Relaxed surfaces of Sc31S30As10 (P-1)

Miller indices refer to the conventional cell with roughly a = 9.9 Å, b = 13.0 Å, c = 12.2 Å, alpha = 100.2°, beta = 86.7°, gamma = 109.1°. A slab's termination, or an adsorbate's site, needn't be the most stable one. Unless it was free, the lattice is the bulk crystal's, which may come from another functional.

A (1-11) slab (20 As, 60 S and 62 Sc atoms), relaxed in r2SCAN+rVV10:
142
Lattice="13.4397 0 0 5.5743 14.2506 0 0 0 30.0505" pbc="T T F"
S 12.65 11.77 7.153
As 12.177 4.185 7.288
S 12.764 8.049 7.712
Sc 10.072 2.866 7.84
Sc 10.849 6.416 7.972
S 8.17 1.126 8.073
Sc 11.32 10.064 8.207
S 8.636 4.767 8.263
S 9.379 8.435 8.369
Sc 11.756 13.61 8.366
As 4.491 1.475 8.597
Sc 6.616 3.141 8.632
S 9.659 12.117 8.781
As 5.089 5.235 8.881
S 5.902 12.753 9.02
Sc 3.084 3.596 9.341
S 5.515 9.016 9.283
Sc 8.107 14.01 9.307
Sc 3.67 7.345 9.551
S 1.049 1.923 9.686
S 14.979 5.708 9.745
Sc 12.891 4.051 9.78
Sc 17.594 11.01 9.8
S 15.535 9.354 9.928
Sc 13.463 7.84 10.043
Sc 12.475 0.313 10.07
S 16.016 13.04 10.225
As 10.812 2.414 10.302
As 11.368 6.169 10.526
Sc 8.771 0.725 10.618
S 11.816 9.854 10.725
Sc 9.203 4.586 10.815
Sc 9.679 8.271 10.848
S 12.255 13.501 10.831
S 7.197 2.901 11.066
Sc 10.244 11.881 11.229
S 7.684 6.655 11.327
Sc 5.205 1.268 11.479
Sc 5.682 5.011 11.547
S 8.244 10.279 11.526
Sc 6.171 8.812 11.705
S 8.695 13.949 11.74
As 3.574 3.369 11.883
As 4.108 7.102 12.085
S 4.572 10.803 12.217
Sc 1.489 1.762 12.323
Sc 15.428 5.455 12.372
S 12.912 0.207 12.49
S 13.385 3.848 12.5
Sc 15.967 9.237 12.531
S 13.882 7.595 12.762
Sc 16.473 12.811 12.788
Sc 11.35 2.225 13.03
S 14.439 11.217 13.022
S 9.356 0.57 13.125
Sc 11.861 5.89 13.141
Sc 12.352 9.752 13.321
As 9.723 4.289 13.374
As 10.31 8.051 13.54
S 10.778 11.698 13.699
S 5.614 1.133 13.898
Sc 8.215 6.4 13.888
Sc 8.69 10.204 14.068
S 6.135 4.844 14.192
S 6.681 8.476 14.323
Sc 9.339 13.751 14.389
Sc 4.173 3.11 14.499
S 7.335 12.209 14.589
S 2.162 1.514 14.748
Sc 4.586 6.91 14.684
As 2.495 5.21 14.936
As 16.519 9.041 15.115
S 16.852 12.737 15.302
Sc 14.428 7.341 15.366
S 11.679 2.042 15.462
Sc 14.841 11.141 15.552
Sc 9.675 0.5 15.661
S 12.333 5.775 15.728
S 12.879 9.407 15.858
Sc 10.324 4.046 15.982
Sc 10.799 7.85 16.162
S 13.4 13.117 16.152
S 8.236 2.553 16.351
As 8.704 6.2 16.511
Sc 6.662 4.498 16.73
As 9.291 9.961 16.677
Sc 7.153 8.36 16.91
S 9.658 13.68 16.926
S 4.575 3.034 17.029
Sc 7.664 12.026 17.02
Sc 2.541 1.439 17.262
S 5.132 6.656 17.289
Sc 3.047 5.014 17.52
S 5.629 10.403 17.55
S 6.102 14.044 17.56
Sc 3.586 8.796 17.679
Sc 17.525 12.489 17.727
S 14.442 3.447 17.834
As 14.906 7.148 17.965
As 15.44 10.882 18.167
S 10.319 0.302 18.31
Sc 12.843 5.439 18.346
S 10.77 3.971 18.525
Sc 13.332 9.239 18.503
Sc 13.809 12.982 18.572
S 11.33 7.595 18.724
Sc 8.77 2.369 18.822
S 11.817 11.35 18.985
S 6.759 0.749 19.219
Sc 9.335 5.98 19.203
Sc 9.811 9.664 19.236
S 7.198 4.396 19.326
Sc 10.243 13.526 19.433
As 7.646 8.081 19.524
As 8.202 11.837 19.748
S 2.998 1.211 19.825
Sc 5.551 6.41 20.008
Sc 6.539 13.937 19.981
S 3.479 4.897 20.122
Sc 1.42 3.241 20.25
S 4.035 8.542 20.306
Sc 6.123 10.199 20.27
S 17.965 12.328 20.364
Sc 15.344 6.905 20.5
Sc 10.907 0.24 20.744
Sc 15.93 10.655 20.709
S 13.499 5.234 20.768
S 13.112 1.498 21.03
As 13.925 9.016 21.169
S 9.355 2.134 21.269
Sc 12.398 11.11 21.418
As 14.523 12.776 21.454
Sc 7.258 0.641 21.685
S 9.635 5.816 21.682
Sc 7.694 4.187 21.844
S 10.378 9.483 21.788
S 10.844 13.125 21.977
Sc 8.165 7.835 22.079
Sc 8.942 11.384 22.21
S 6.25 6.202 22.339
As 6.837 10.066 22.763
S 6.364 2.481 22.898

A (011) slab (20 As, 60 S and 62 Sc atoms), relaxed in r2SCAN+rVV10 with the first 65 atoms held:
142
Lattice="9.8841 0 0 -4.7861 18.6922 0 0 0 30.5433" pbc="T T F"
Sc -4.08 16.368 11.731
As 4.34 18.6 11.78
S 6.341 4.317 11.919
Sc 5.105 6.493 12.163
S 3.714 8.61 12.249
As 0.862 13.111 12.342
Sc -0.579 15.385 12.495
S -1.929 17.656 12.541
Sc 1.389 1.172 12.773
S 0.115 3.426 12.776
S 7.18 7.846 12.832
Sc 5.67 9.929 12.977
S 4.398 12.262 13.13
Sc 2.936 14.432 13.241
As 1.549 16.728 13.357
S 3.514 2.437 13.518
Sc 4.931 0.316 13.564
Sc 2.159 4.652 13.656
Sc -0.612 8.987 13.748
S 0.804 6.866 13.794
As -2.017 11.268 13.955
Sc -3.403 13.563 14.072
S 5.019 15.733 14.183
Sc 3.746 18.066 14.336
S 7.023 1.457 14.48
S 4.204 5.877 14.536
Sc 2.929 8.131 14.539
S 1.462 10.339 14.771
Sc 0.111 12.61 14.818
As -1.33 14.884 14.97
S 0.605 0.693 15.064
Sc 9.097 2.81 15.15
S 7.862 4.986 15.394
As 5.076 9.396 15.532
Sc 3.612 11.627 15.581
S 2.259 13.915 15.791
Sc 0.816 16.17 15.888
S -0.446 18.39 15.986
S 1.439 4.086 16.11
Sc -0.039 6.254 16.131
S -1.3 8.546 16.307
Sc -2.725 10.714 16.478
As 5.723 12.985 16.545
Sc 4.412 15.323 16.709
S 2.952 17.383 16.707
Sc 6.419 0.903 16.919
Sc 3.644 5.299 16.923
S 5.008 3.128 17.001
As 2.188 7.534 17.129
Sc 0.775 9.821 17.253
S -0.562 12.07 17.302
Sc -2.005 14.282 17.547
S 8.508 2.255 17.614
S -3.41 16.438 17.642
Sc 7.103 4.41 17.709
S 5.66 6.622 17.955
Sc 4.323 8.871 18.004
As 2.91 11.158 18.128
Sc 1.454 13.394 18.333
S 0.09 15.564 18.255
Sc -1.321 17.789 18.338
S 2.146 1.309 18.549
Sc 0.685 3.369 18.547
As -0.625 5.707 18.711
Sc 7.823 7.978 18.778
As 4.265 0.307 7.443
S 2.263 14.506 7.451
Sc 3.011 2.479 7.799
S 1.593 4.691 7.859
S -1.022 8.861 8.047
Sc 0.399 6.903 8.214
S 5.814 13.462 8.25
Sc 4.246 15.482 8.281
S 3.003 17.918 8.427
As 5.095 3.747 8.474
Sc 6.336 1.312 8.62
S 2.391 8.111 8.664
Sc 3.618 5.931 8.967
S -0.572 12.4 9.022
As -3.403 16.873 9.05
S 8.56 2.719 9.132
Sc 0.888 10.192 9.15
Sc -2.088 14.559 9.165
Sc 9.775 0.387 9.383
S 2.888 11.53 9.605
Sc 1.549 13.702 9.607
Sc 7.104 4.793 9.726
S 5.788 7.009 9.658
Sc -1.252 18.166 9.864
S 0.056 15.922 10.003
As 2.107 1.765 10.137
Sc 0.635 3.934 10.297
S -0.675 6.138 10.287
Sc -2.069 8.414 10.358
Sc 4.927 12.591 10.431
S 6.487 10.589 10.601
As 3.671 14.989 10.782
Sc 2.227 17.258 10.817
S 5.583 0.753 10.991
Sc 4.336 3.03 11.178
S 2.888 5.21 11.235
S 0.002 9.599 11.364
Sc -1.275 11.844 11.447
S -2.736 14.085 11.559
S 6.475 10.214 18.953
Sc 5.052 12.435 19.085
S 3.651 14.65 19.132
S 5.536 0.289 19.265
Sc 4.308 2.536 19.376
S 2.886 4.778 19.473
Sc 1.528 7.045 19.69
As 0.073 9.299 19.73
S -2.759 13.706 19.923
Sc -1.314 11.612 20.05
Sc 5.772 15.985 20.163
As 6.49 3.744 20.329
S 4.444 18.134 20.252
S 3.688 8.342 20.495
Sc 5.051 6.042 20.636
S 0.855 12.797 20.717
Sc 1.381 0.77 20.801
S -2.03 17.26 20.806
Sc 2.206 10.552 20.874
S 0.149 2.997 21.073
Sc -1.276 5.176 21.122
Sc 5.814 9.698 21.34
As 7.154 7.414 21.444
S 4.303 11.877 21.501
Sc 2.925 14.13 21.464
Sc 0.141 18.348 21.596
S 1.381 16.132 21.778
Sc 2.256 4.294 21.936
As 3.424 1.841 22.005
S 0.733 6.385 22.072
Sc -0.506 8.8 22.226
S -2.081 10.828 22.261
Sc 3.317 17.459 22.283
S 4.771 15.452 22.479
Sc 5.6 3.009 22.653
S 6.738 0.723 23.028
S 1.443 9.898 23.038
As 4.361 5.237 23.057

A (-121) slab (30 As, 90 S and 93 Sc atoms), relaxed in r2SCAN+rVV10:
213
Lattice="16.2777 0 0 -7.6463 17.7155 0 0 0 30.2289" pbc="T T F"
S 4.03 17.605 6.844
As 5.325 3.991 7.238
S 8.369 1.538 7.521
S 6.744 14.96 7.589
Sc 10.842 1.812 8.044
Sc 7.888 3.962 7.974
Sc 5.139 6.378 8.065
Sc 6.035 17.401 8.085
S 4.661 8.986 8.173
Sc 9.09 15.423 8.152
As -4.589 15.422 8.309
As 0.099 0.188 8.382
S 10.336 4.279 8.446
S 1.836 11.11 8.359
S 7.501 6.666 8.557
S -1.347 13.193 8.578
S 13.415 2.183 8.738
Sc 4.248 11.619 8.917
Sc -2.001 15.58 9.044
Sc 2.666 0.289 9.117
S -0.554 5.099 9.21
Sc 7.091 9.119 9.174
Sc 1.063 13.438 9.155
Sc -0.446 2.611 9.312
S 2.202 2.829 9.348
As 9.654 9.44 9.397
As 6.78 11.768 9.355
S 0.514 15.993 9.447
S 5.249 0.538 9.457
Sc 4.752 3.208 9.642
S 12.588 7.192 9.644
S 3.617 13.933 9.559
Sc 2.702 9.248 9.707
Sc 7.918 0.819 9.817
Sc 6.143 14.335 9.944
Sc 9.276 11.905 10.15
Sc -1.327 7.286 10.194
Sc -4.126 9.611 10.16
Sc 1.732 5.162 10.253
S 10.4 1.237 10.462
As 7.36 3.412 10.481
As 4.328 5.809 10.462
S -1.62 9.936 10.512
S 5.768 16.774 10.541
S 1.139 7.652 10.559
S -4.475 12.239 10.571
S 8.732 14.547 10.557
Sc 10.032 3.772 10.891
Sc -1.862 12.491 10.946
Sc 7.002 6.023 11.005
Sc -4.958 14.843 10.952
Sc 12.868 1.503 11.125
Sc 8.27 17.156 11.123
S 3.744 10.812 11.298
S 0.652 12.934 11.511
S 15.408 1.879 11.629
S 12.476 4.035 11.625
S 9.568 6.284 11.619
S 6.619 8.549 11.592
As -2.374 15.096 11.556
As -5.415 17.443 11.589
Sc 4.813 0.033 12.015
Sc 12.119 6.524 12.008
Sc 9.176 8.819 12.035
Sc 6.172 11.086 12.05
Sc 0.307 15.488 12.017
Sc 3.151 13.293 12.091
S 7.373 0.3 12.456
S 4.452 2.551 12.547
S 1.45 4.813 12.617
S -1.599 6.89 12.648
As 8.738 11.443 12.635
S 5.748 13.594 12.564
S 2.729 15.679 12.571
As 11.743 9.111 12.665
Sc 7.001 2.83 13.026
Sc 3.892 5.067 13.06
Sc 1.055 7.279 13.147
Sc -1.852 9.5 13.077
Sc -4.947 11.733 13.154
Sc 8.266 14.014 13.259
As 9.564 3.108 13.533
S -2.4 12.016 13.547
S -5.415 14.277 13.509
S 12.657 0.969 13.645
As 6.534 5.436 13.552
S 0.55 9.697 13.598
S 7.931 16.519 13.55
S 3.552 7.569 13.672
Sc 15.152 1.353 14.122
Sc 12.143 3.444 14.079
Sc -2.846 14.527 14.131
Sc 9.122 5.697 14.15
Sc 6.044 8.004 14.172
Sc -5.876 16.794 14.184
S 5.77 10.517 14.518
As -0.242 14.814 14.539
S 11.736 6.031 14.631
S 8.672 8.279 14.553
S 2.833 12.672 14.58
As -3.237 17.147 14.593
S 1.393 1.591 14.656
S -1.639 3.809 14.674
Sc 3.873 2.022 15.025
Sc 2.364 15.208 14.985
Sc -0.596 17.433 15.001
Sc 5.307 13.002 15.114
Sc -1.891 6.267 15.204
Sc 11.209 8.572 15.228
Sc 8.249 10.796 15.243
S 6.523 2.258 15.598
S 3.621 4.48 15.555
S 0.589 6.698 15.573
As -2.428 8.858 15.636
S 7.78 13.333 15.649
S 9.587 0.011 15.675
As 10.855 11.19 15.69
S 4.843 15.487 15.711
Sc 0.211 9.21 16.045
Sc 12.216 0.285 16.057
Sc 9.138 2.592 16.079
Sc 3.107 6.937 16.107
Sc -2.818 11.478 16.098
Sc 6.116 4.845 16.15
S 14.707 0.72 16.557
S 5.602 7.32 16.584
S -6.215 16.307 16.631
As 11.726 2.853 16.677
As 8.695 5.182 16.696
S 2.682 9.486 16.679
S -0.249 11.728 16.719
S -3.265 13.988 16.682
Sc 2.347 11.991 16.97
Sc 0.927 1.011 17.082
Sc -0.717 14.272 17.075
Sc 14.368 3.222 17.168
Sc 11.258 5.46 17.203
Sc -3.813 16.504 17.152
S 3.581 1.399 17.581
S 0.531 3.476 17.612
As 1.875 14.562 17.594
As -1.13 16.894 17.563
S -2.471 5.738 17.681
S 7.884 10.326 17.658
S 4.865 12.41 17.665
S 10.887 7.989 17.773
Sc 7.463 12.712 18.138
Sc 6.14 1.765 18.221
Sc -2.831 8.256 18.214
Sc 10.306 10.516 18.212
Sc 4.441 14.919 18.179
Sc 1.437 17.185 18.194
S 8.691 2.005 18.609
S 5.783 4.255 18.604
S 2.851 6.411 18.6
As -0.249 8.562 18.64
S 3.994 17.455 18.636
As -3.29 10.909 18.673
S 9.961 13.07 18.718
S 6.869 15.193 18.93
Sc 5.391 6.786 19.104
Sc 2.343 8.849 19.106
Sc 11.257 2.266 19.224
Sc 8.228 4.517 19.337
Sc -0.707 11.162 19.277
Sc -3.803 13.514 19.283
S 0.842 0.638 19.67
As 10.9 4.877 19.748
S 4.845 9.231 19.688
S 1.881 11.458 19.672
S -1.19 13.766 19.658
S -4.045 16.069 19.717
As 13.931 2.48 19.767
S 7.859 7.052 19.767
Sc 3.309 1.004 20.035
Sc 0.249 3.127 19.976
Sc 1.337 14.1 20.079
Sc -1.539 16.394 20.069
Sc 4.47 11.669 20.285
Sc 10.342 7.47 20.411
Sc 7.911 16.757 20.521
S 5.672 1.097 20.585
Sc 13.507 5.081 20.587
S 6.997 12.072 20.67
S -3.267 7.751 20.772
S 10.099 10.011 20.782
As 0.959 16.565 20.832
S -0.22 5.461 20.881
Sc 2.428 5.678 20.917
As 3.833 14.237 20.873
S 2.536 3.19 21.019
Sc -0.684 8.001 21.112
Sc 9.55 12.567 21.074
Sc 3.522 16.885 21.055
Sc -3.664 10.424 21.185
Sc 6.365 14.385 21.312
S 4.845 6.106 21.491
S 10.758 1.623 21.672
S -4.318 12.812 21.651
S 7.923 4.01 21.783
As 1.882 8.101 21.846
As -1.076 10.583 21.92
S 8.777 14.895 21.87
Sc 4.578 8.604 22.144
Sc 1.523 10.581 22.077
S 5.952 17.019 22.056
Sc 13.121 1.912 22.164
Sc 7.417 6.477 22.185
Sc 10.371 4.327 22.255
S 3.869 11.044 22.639
S 9.89 6.751 22.708
As 12.935 4.298 22.991
S 6.583 8.4 23.385

A (22-3) slab (40 As, 120 S and 124 Sc atoms), relaxed in r2SCAN+rVV10 with the first 142 atoms held:
284
Lattice="18.7448 0 0 7.49 29.8474 0 0 0 23.084" pbc="T T F"
Sc 1.802 1.742 10.134
Sc 13.13 1.744 10.129
Sc 5.69 1.768 10.128
S 7.484 15.004 10.073
S 3.744 3.661 10.222
S 7.437 3.722 10.222
S 11.306 3.712 10.229
S 14.939 3.717 10.215
S 18.813 3.718 10.216
Sc 16.864 5.515 10.199
Sc 5.606 5.609 10.227
Sc 13.109 5.602 10.247
Sc 16.92 9.457 10.225
S 7.487 11.146 10.222
S 11.258 14.948 10.238
S 3.759 14.961 10.207
S 14.986 14.985 10.194
S 18.751 14.973 10.183
Sc 20.571 16.637 10.235
Sc 5.681 16.686 10.181
Sc 9.312 16.66 10.182
Sc 13.132 16.734 10.166
Sc 16.909 16.668 10.197
As 7.515 18.644 10.154
As 11.226 18.638 10.19
As 15.007 18.627 10.155
As 18.762 18.643 10.193
As 22.471 18.632 10.179
Sc 5.636 20.493 10.214
Sc 9.346 20.545 10.205
Sc 13.14 20.485 10.234
Sc 16.852 20.482 10.21
S 7.44 22.382 10.232
S 11.309 22.373 10.239
S 15.002 22.433 10.239
S 18.677 22.377 10.245
S 22.552 22.377 10.245
S 14.984 26.133 10.223
S 7.379 26.194 10.227
S 11.334 26.162 10.241
S 18.663 26.195 10.215
S 22.58 26.199 10.225
Sc 13.118 27.971 10.23
Sc 16.897 28.094 10.162
Sc 24.358 28.064 10.181
S 7.572 29.747 10.245
S 18.856 29.748 10.234
S 22.401 29.743 10.236
S 11.252 29.809 10.237
S 14.902 29.78 10.22
Sc 9.4 5.549 10.256
Sc 1.893 5.612 10.251
As 3.739 7.468 10.306
As 7.519 7.457 10.271
As 11.231 7.45 10.307
As 15.02 7.462 10.282
As 18.729 7.451 10.268
Sc 5.614 9.36 10.295
Sc 9.433 9.434 10.279
Sc 13.065 9.408 10.279
Sc 20.582 9.426 10.264
S 3.76 11.109 10.267
S 14.987 11.133 10.254
S 18.739 11.122 10.278
Sc 20.627 20.579 10.262
Sc 13.056 24.326 10.333
Sc 16.944 24.353 10.327
Sc 24.361 24.351 10.332
Sc 9.339 27.848 10.298
Sc 20.622 27.878 10.28
S 11.262 11.091 10.388
S 16.857 28.051 12.696
As 1.9 1.843 12.816
As 5.609 1.832 12.802
As 9.398 1.844 12.777
As 13.109 1.838 12.813
As 16.89 1.827 12.778
Sc 7.519 3.692 12.837
Sc 11.229 3.745 12.828
Sc 18.735 3.682 12.833
S 16.867 9.333 12.847
S 5.718 9.399 12.848
S 9.262 9.394 12.85
S 20.546 9.395 12.839
Sc 7.496 11.264 12.804
Sc 18.78 11.293 12.786
S 16.785 12.979 12.843
Sc 3.758 14.791 12.752
Sc 11.175 14.789 12.757
Sc 15.063 14.815 12.751
S 13.116 16.708 12.845
S 5.567 16.765 12.838
S 9.442 16.765 12.839
S 16.81 16.769 12.845
Sc 7.492 18.562 12.822
Sc 7.548 22.504 12.849
S 16.86 24.193 12.846
S 9.379 28.02 12.806
S 13.132 28.008 12.83
S 24.359 28.032 12.817
Sc 7.537 29.715 12.82
Sc 15.054 29.734 12.805
Sc 18.685 29.707 12.805
Sc 22.504 29.781 12.789
Sc 15.023 3.685 12.857
Sc 3.765 3.779 12.885
S 1.815 5.576 12.868
S 5.69 5.577 12.869
S 9.323 5.582 12.855
S 13.192 5.572 12.862
S 16.885 5.633 12.862
S 13.217 9.362 12.864
Sc 11.222 11.048 12.922
Sc 3.76 11.078 12.903
Sc 15.001 11.171 12.854
S 5.539 12.943 12.859
S 9.455 12.947 12.869
S 20.739 12.948 12.857
S 13.135 13.009 12.861
S 20.679 16.76 12.852
Sc 18.773 18.597 12.879
Sc 22.482 18.649 12.87
Sc 11.266 18.659 12.874
Sc 14.979 18.656 12.85
As 5.648 20.509 12.905
As 9.357 20.498 12.891
As 13.112 20.515 12.929
As 16.892 20.504 12.894
As 20.604 20.498 12.93
Sc 14.987 22.407 12.918
Sc 11.21 22.473 12.887
Sc 18.806 22.481 12.902
Sc 22.438 22.455 12.903
S 9.367 24.169 12.901
S 13.133 24.157 12.89
S 24.36 24.18 12.877
S 20.631 27.995 12.862
Sc 11.199 29.685 12.859
Sc 14.939 7.526 12.956
Sc 7.499 7.551 12.955
Sc 18.827 7.552 12.95
S 20.635 24.138 13.011
S 9.374 2.243 7.029
S 16.861 2.25 7.006
As 9.341 24.181 7.138
As 20.612 24.182 7.092
S 9.17 13.168 7.215
S 20.777 13.155 7.244
S 13.252 13.139 7.338
S 16.708 13.146 7.329
As 1.846 5.663 7.42
As 5.626 5.653 7.401
As 13.102 5.658 7.403
S 5.601 13.064 7.383
As 9.388 5.708 7.516
As 16.891 5.703 7.494
S 9.513 16.597 7.544
S 12.956 16.595 7.541
S 17.045 16.591 7.526
S 5.506 16.675 7.477
S 20.632 16.741 7.519
S 20.614 20.43 7.546
S 5.494 20.568 7.539
S 16.993 20.555 7.528
As 13.149 24.186 7.531
As 16.839 24.189 7.55
Sc 11.209 3.647 7.648
Sc 18.687 3.646 7.64
Sc 7.563 3.665 7.638
Sc 15.034 3.659 7.636
S 9.241 9.401 7.594
S 13.205 9.399 7.624
S 16.767 9.391 7.596
S 20.736 9.394 7.585
S 5.617 9.5 7.577
S 9.442 20.521 7.573
S 13.009 20.538 7.565
As 24.376 24.194 7.563
S 16.873 27.792 7.63
S 24.361 27.794 7.65
S 1.888 2.026 7.663
S 13.127 2.023 7.675
S 5.615 2.057 7.656
Sc 3.733 3.699 7.682
Sc 3.73 7.493 7.692
Sc 7.508 7.501 7.677
Sc 14.977 7.524 7.685
Sc 11.276 7.579 7.692
Sc 18.728 7.58 7.667
Sc 14.97 14.911 7.715
Sc 7.501 14.959 7.675
Sc 11.235 18.637 7.672
Sc 18.664 18.619 7.677
Sc 22.558 18.654 7.665
Sc 14.986 22.291 7.736
Sc 7.548 22.359 7.713
Sc 11.189 22.414 7.721
Sc 18.78 22.435 7.72
Sc 22.453 22.443 7.725
Sc 7.514 26.148 7.734
Sc 11.207 26.111 7.745
Sc 18.766 26.134 7.721
Sc 22.48 26.143 7.734
Sc 14.984 26.187 7.714
S 13.093 27.787 7.697
Sc 3.663 11.309 7.834
Sc 7.57 11.324 7.809
Sc 14.98 11.31 7.813
Sc 11.249 14.64 7.804
Sc 18.695 14.611 7.815
Sc 3.74 14.866 7.763
S 9.384 27.779 7.771
S 20.614 27.771 7.761
S 7.505 11.371 15.323
S 18.735 11.363 15.313
Sc 5.639 12.998 15.35
Sc 16.912 13.031 15.339
Sc 13.133 16.851 15.348
Sc 24.378 24.276 15.321
Sc 9.423 24.531 15.269
Sc 16.87 24.502 15.28
Sc 13.138 27.831 15.271
Sc 20.549 27.817 15.275
Sc 24.456 27.832 15.25
Sc 1.901 1.714 15.417
Sc 9.353 1.715 15.392
Sc 5.652 1.771 15.399
Sc 13.121 1.793 15.407
Sc 16.898 1.801 15.392
Sc 1.942 5.648 15.443
Sc 5.595 5.635 15.448
Sc 9.42 5.648 15.436
Sc 13.065 5.629 15.446
Sc 16.896 5.596 15.402
S 15.014 7.238 15.428
S 7.502 7.272 15.409
S 18.741 7.268 15.421
S 3.758 11.348 15.434
S 15.026 11.355 15.387
Sc 9.353 13.008 15.363
Sc 13.135 12.955 15.37
Sc 20.605 12.994 15.35
Sc 5.666 16.699 15.359
Sc 9.339 16.706 15.364
Sc 16.93 16.728 15.363
Sc 20.571 16.783 15.371
Sc 5.561 20.488 15.419
Sc 9.455 20.523 15.407
Sc 16.884 20.504 15.412
Sc 13.149 24.231 15.369
Sc 20.618 24.183 15.409
S 11.246 11.35 15.454
As 22.488 14.947 15.521
As 11.279 14.953 15.534
S 15.109 18.604 15.519
S 18.676 18.62 15.511
S 22.624 18.574 15.545
S 7.505 18.712 15.538
S 15.163 22.546 15.543
S 18.606 22.544 15.54
S 22.502 29.641 15.507
S 14.913 29.743 15.46
S 18.877 29.741 15.49
S 26.127 29.748 15.498
S 11.352 29.751 15.488
As 3.737 3.592 15.59
As 11.241 3.586 15.568
As 14.969 14.955 15.553
S 11.126 18.587 15.556
S 7.486 22.4 15.565
S 22.613 22.467 15.607
S 11.074 22.551 15.558
As 7.526 3.637 15.681
As 15.003 3.642 15.683
As 18.783 3.631 15.664
S 14.866 26.002 15.746
S 22.517 26.078 15.701
S 7.342 25.987 15.839
S 11.411 25.996 15.755
As 18.778 14.96 15.946
S 18.949 25.973 15.869
As 7.506 14.96 15.992
S 3.768 7.044 16.078
S 11.254 7.052 16.055
